Relaxed surfaces of Sn6Li7Pt2Ag9 (Pmm2)

Miller indices refer to the conventional cell with roughly a = 4.6 Å, b = 4.6 Å, c = 19.6 Å. A slab's termination, or an adsorbate's site, needn't be the most stable one. Unless it was free, the lattice is the bulk crystal's, which may come from another functional.

A (103) slab (54 Ag, 42 Li, 12 Pt and 36 Sn atoms), relaxed in RPBE with the first 72 atoms held:
144
Lattice="9.3747 0 0 0 24.7744 0 0 0 25.2142" pbc="T T F"
Ag 2.344 1.174 6.236
Ag 7.031 1.174 6.236
Li 0 22.147 6.177
Li 4.687 22.147 6.177
Ag 0 5.302 6.379
Ag 4.687 5.302 6.379
Ag 2.344 9.586 6.43
Ag 7.031 9.586 6.43
Ag 0 13.853 6.509
Ag 4.687 13.853 6.509
Ag 2.344 18.066 6.515
Ag 7.031 18.066 6.515
Sn 0 2.484 6.931
Sn 4.687 2.484 6.931
Sn 2.344 6.804 6.943
Sn 7.031 6.804 6.943
Sn 0 11.051 7.003
Sn 4.687 11.051 7.003
Sn 2.344 15.298 7.097
Sn 7.031 15.298 7.097
Sn 2.344 23.288 7.082
Sn 7.031 23.288 7.082
Sn 0 19.53 7.185
Sn 4.687 19.53 7.185
Ag 2.344 4.015 7.785
Ag 7.031 4.015 7.785
Pt 0 24.616 7.825
Pt 4.687 24.616 7.825
Ag 0 8.246 7.873
Ag 4.687 8.246 7.873
Ag 2.344 12.465 7.904
Ag 7.031 12.465 7.904
Ag 0 16.743 8.038
Ag 4.687 16.743 8.038
Pt 2.344 20.694 8.008
Pt 7.031 20.694 8.008
Li 2.344 1.258 8.926
Li 7.031 1.258 8.926
Li 0 5.498 9.045
Li 4.687 5.498 9.045
Li 0 22.05 8.983
Li 4.687 22.05 8.983
Li 2.344 9.725 9.105
Li 7.031 9.725 9.105
Li 0 13.93 9.178
Li 4.687 13.93 9.178
Li 2.344 18.071 9.184
Li 7.031 18.071 9.184
Ag 0 2.679 9.805
Ag 4.687 2.679 9.805
Ag 2.344 23.36 9.83
Ag 7.031 23.36 9.83
Ag 2.344 6.927 9.888
Ag 7.031 6.927 9.888
Ag 0 11.163 9.961
Ag 4.687 11.163 9.961
Ag 2.344 15.376 10.018
Ag 7.031 15.376 10.018
Li 0 19.481 10.002
Li 4.687 19.481 10.002
Sn 0 24.661 10.724
Sn 4.687 24.661 10.724
Sn 2.344 4.138 10.809
Sn 7.031 4.138 10.809
Sn 2.344 20.699 10.839
Sn 7.031 20.699 10.839
Sn 0 8.372 10.881
Sn 4.687 8.372 10.881
Sn 2.344 12.604 10.951
Sn 7.031 12.604 10.951
Sn 0 16.85 11.032
Sn 4.687 16.85 11.032
Pt 0 22.004 11.875
Pt 4.687 22.004 11.875
Ag 2.344 1.395 11.954
Ag 7.031 1.398 11.961
Pt 2.344 18.104 11.976
Pt 7.031 18.103 11.977
Ag 4.689 5.622 12.05
Ag 9.373 5.622 12.05
Ag 2.344 9.815 12.082
Ag 7.031 9.812 12.086
Ag 0 14.057 12.147
Ag 4.687 14.057 12.147
Li 2.344 23.359 12.64
Li 7.031 23.359 12.64
Li 0.004 2.843 12.676
Li 4.683 2.843 12.676
Li 0 19.413 12.708
Li 4.687 19.413 12.708
Li 2.344 7.054 12.757
Li 7.031 7.052 12.782
Li 2.344 15.497 12.798
Li 7.031 15.496 12.799
Li 0 11.273 12.854
Li 4.687 11.273 12.854
Ag 4.689 0.052 13.592
Ag 9.373 0.052 13.592
Ag 2.344 4.301 13.683
Ag 7.031 4.293 13.678
Ag 2.344 20.744 13.671
Ag 7.031 20.745 13.67
Ag 0.001 8.515 13.757
Ag 4.687 8.515 13.757
Ag 2.344 12.807 13.819
Ag 7.031 12.803 13.821
Li 4.691 16.793 13.85
Li 9.371 16.793 13.85
Sn 2.344 18.079 14.846
Sn 7.031 18.083 14.848
Sn 0 22.078 14.794
Sn 4.688 22.078 14.794
Sn 2.344 1.488 14.91
Sn 7.031 1.491 14.919
Sn 4.693 5.748 15.033
Sn 9.369 5.748 15.033
Sn 2.344 9.998 15.044
Sn 7.031 9.993 15.05
Sn -0.001 14.202 15.211
Sn 4.688 14.202 15.211
Pt 0.002 19.395 15.277
Pt 4.686 19.395 15.277
Pt 2.344 15.483 15.376
Pt 7.031 15.487 15.376
Ag 0.003 2.959 15.484
Ag 4.684 2.959 15.484
Ag 2.344 23.492 15.503
Ag 7.031 23.495 15.504
Ag 2.344 7.21 15.564
Ag 7.031 7.215 15.607
Ag 4.689 11.439 15.694
Ag 9.373 11.439 15.694
Li 0.001 0.124 16.307
Li 4.686 0.124 16.307
Li 2.344 4.388 16.395
Li 7.031 4.375 16.392
Li 2.344 20.617 16.362
Li 7.031 20.621 16.362
Li 0.009 8.622 16.473
Li 4.678 8.622 16.473
Li -0.001 16.899 16.455
Li 4.688 16.899 16.455
Li 2.344 12.927 16.556
Li 7.031 12.935 16.556
